Relaxed structures from a DFT study of a single Cu adatom on Mo(110), with half a layer of O in threefold hollows (2×1)

They can include metastable forms and reference structures, such as a clean host or a free molecule. Learned potentials proposed many of the starting structures, and made any amorphous part.

A clean slab (Mo64O8), relaxed in r2SCAN+rVV10 with the first 32 atoms held:
72
Lattice="10.8912 0 0 -3.6304 10.2683 0 0 0 23.3" pbc="T T F"
Mo 0.908 1.284 2
Mo 3.63 1.284 2
Mo 6.353 1.284 2
Mo 9.076 1.284 2
Mo 0 3.851 2
Mo 2.723 3.851 2
Mo 5.446 3.851 2
Mo 8.168 3.851 2
Mo -0.908 6.418 2
Mo 1.815 6.418 2
Mo 4.538 6.418 2
Mo 7.261 6.418 2
Mo -1.815 8.985 2
Mo 0.908 8.985 2
Mo 3.63 8.985 2
Mo 6.353 8.985 2
Mo 0 0 4.223
Mo 2.723 0 4.223
Mo 5.446 0 4.223
Mo 8.168 0 4.223
Mo -0.908 2.567 4.223
Mo 1.815 2.567 4.223
Mo 4.538 2.567 4.223
Mo 7.261 2.567 4.223
Mo -1.815 5.134 4.223
Mo 0.908 5.134 4.223
Mo 3.63 5.134 4.223
Mo 6.353 5.134 4.223
Mo -2.723 7.701 4.223
Mo 0 7.701 4.223
Mo 2.723 7.701 4.223
Mo 5.446 7.701 4.223
Mo 3.611 1.298 6.431
Mo 9.057 1.298 6.431
Mo 2.704 3.865 6.431
Mo 8.149 3.865 6.431
Mo 1.796 6.432 6.431
Mo 7.242 6.432 6.431
Mo 0.888 8.999 6.431
Mo 6.334 8.999 6.431
Mo 0.903 1.291 6.485
Mo 6.348 1.291 6.485
Mo -0.005 3.858 6.485
Mo 5.441 3.858 6.485
Mo -0.912 6.425 6.485
Mo 4.533 6.425 6.485
Mo -1.82 8.992 6.485
Mo 3.625 8.992 6.485
Mo 5.336 0.081 8.631
Mo 10.781 0.081 8.631
Mo 4.428 2.648 8.631
Mo 9.874 2.648 8.631
Mo 3.52 5.215 8.631
Mo 8.966 5.215 8.631
Mo 2.613 7.782 8.631
Mo 8.058 7.782 8.631
Mo 1.834 2.538 8.7
Mo 7.279 2.538 8.7
Mo 0.926 5.105 8.7
Mo 6.372 5.105 8.7
Mo 0.019 7.672 8.7
Mo 5.464 7.672 8.7
Mo -0.889 10.239 8.7
Mo 4.557 10.239 8.7
O 1.302 0.916 9.81
O 6.748 0.916 9.81
O 0.395 3.483 9.81
O 5.84 3.483 9.81
O -0.513 6.05 9.81
O 4.933 6.05 9.81
O -1.421 8.617 9.81
O 4.025 8.617 9.81

A clean slab (Mo64O8), relaxed in rev-vdW-DF2 with the first 32 atoms held:
72
Lattice="10.8912 0 0 -3.6304 10.2683 0 0 0 23.3" pbc="T T F"
Mo 0.908 1.284 2
Mo 3.63 1.284 2
Mo 6.353 1.284 2
Mo 9.076 1.284 2
Mo 0 3.851 2
Mo 2.723 3.851 2
Mo 5.446 3.851 2
Mo 8.168 3.851 2
Mo -0.908 6.418 2
Mo 1.815 6.418 2
Mo 4.538 6.418 2
Mo 7.261 6.418 2
Mo -1.815 8.985 2
Mo 0.908 8.985 2
Mo 3.63 8.985 2
Mo 6.353 8.985 2
Mo 0 0 4.223
Mo 2.723 0 4.223
Mo 5.446 0 4.223
Mo 8.168 0 4.223
Mo -0.908 2.567 4.223
Mo 1.815 2.567 4.223
Mo 4.538 2.567 4.223
Mo 7.261 2.567 4.223
Mo -1.815 5.134 4.223
Mo 0.908 5.134 4.223
Mo 3.63 5.134 4.223
Mo 6.353 5.134 4.223
Mo -2.723 7.701 4.223
Mo 0 7.701 4.223
Mo 2.723 7.701 4.223
Mo 5.446 7.701 4.223
Mo 3.61 1.3 6.435
Mo 9.055 1.3 6.435
Mo 2.702 3.867 6.435
Mo 8.148 3.867 6.435
Mo 1.794 6.434 6.435
Mo 7.24 6.434 6.435
Mo 0.887 9.001 6.435
Mo 6.332 9.001 6.435
Mo 0.901 1.292 6.49
Mo 6.347 1.292 6.49
Mo -0.006 3.859 6.49
Mo 5.439 3.859 6.49
Mo -0.914 6.426 6.49
Mo 4.531 6.426 6.49
Mo -1.822 8.993 6.49
Mo 3.624 8.993 6.49
Mo 5.332 0.088 8.641
Mo 10.777 0.088 8.641
Mo 4.424 2.655 8.641
Mo 9.87 2.655 8.641
Mo 3.516 5.222 8.641
Mo 8.962 5.222 8.641
Mo 2.609 7.789 8.641
Mo 8.054 7.789 8.641
Mo 1.824 2.547 8.705
Mo 7.27 2.547 8.705
Mo 0.917 5.114 8.705
Mo 6.362 5.114 8.705
Mo 0.009 7.682 8.705
Mo 5.455 7.682 8.705
Mo -0.899 10.249 8.705
Mo 4.547 10.249 8.705
O 1.304 0.921 9.832
O 6.75 0.921 9.832
O 0.397 3.489 9.832
O 5.842 3.489 9.832
O -0.511 6.056 9.832
O 4.935 6.056 9.832
O -1.419 8.623 9.832
O 4.027 8.623 9.832

A clean slab (Mo64O8), relaxed in RPBE with the first 32 atoms held:
72
Lattice="10.8912 0 0 -3.6304 10.2683 0 0 0 23.3" pbc="T T F"
Mo 0.908 1.284 2
Mo 3.63 1.284 2
Mo 6.353 1.284 2
Mo 9.076 1.284 2
Mo 0 3.851 2
Mo 2.723 3.851 2
Mo 5.446 3.851 2
Mo 8.168 3.851 2
Mo -0.908 6.418 2
Mo 1.815 6.418 2
Mo 4.538 6.418 2
Mo 7.261 6.418 2
Mo -1.815 8.985 2
Mo 0.908 8.985 2
Mo 3.63 8.985 2
Mo 6.353 8.985 2
Mo 0 0 4.223
Mo 2.723 0 4.223
Mo 5.446 0 4.223
Mo 8.168 0 4.223
Mo -0.908 2.567 4.223
Mo 1.815 2.567 4.223
Mo 4.538 2.567 4.223
Mo 7.261 2.567 4.223
Mo -1.815 5.134 4.223
Mo 0.908 5.134 4.223
Mo 3.63 5.134 4.223
Mo 6.353 5.134 4.223
Mo -2.723 7.701 4.223
Mo 0 7.701 4.223
Mo 2.723 7.701 4.223
Mo 5.446 7.701 4.223
Mo 0.903 1.291 6.53
Mo 3.609 1.299 6.471
Mo 6.348 1.291 6.53
Mo 9.055 1.299 6.471
Mo -0.005 3.858 6.53
Mo 2.701 3.866 6.471
Mo 5.441 3.858 6.53
Mo 8.147 3.866 6.471
Mo -0.912 6.425 6.53
Mo 1.794 6.433 6.471
Mo 4.533 6.425 6.53
Mo 7.239 6.433 6.471
Mo -1.82 8.992 6.53
Mo 0.886 9 6.471
Mo 3.625 8.992 6.53
Mo 6.332 9 6.471
Mo 5.332 0.088 8.706
Mo 10.777 0.088 8.706
Mo 4.424 2.655 8.706
Mo 9.87 2.655 8.706
Mo 3.517 5.222 8.706
Mo 8.962 5.222 8.706
Mo 2.609 7.789 8.706
Mo 8.055 7.789 8.706
Mo 1.822 2.546 8.777
Mo 7.267 2.546 8.777
Mo 0.914 5.113 8.777
Mo 6.36 5.113 8.777
Mo 0.006 7.68 8.777
Mo 5.452 7.68 8.777
Mo -0.901 10.247 8.777
Mo 4.544 10.247 8.777
O 1.302 0.92 9.926
O 6.747 0.92 9.926
O 0.394 3.487 9.926
O 5.84 3.487 9.926
O -0.514 6.054 9.926
O 4.932 6.054 9.926
O -1.421 8.621 9.926
O 4.024 8.621 9.926
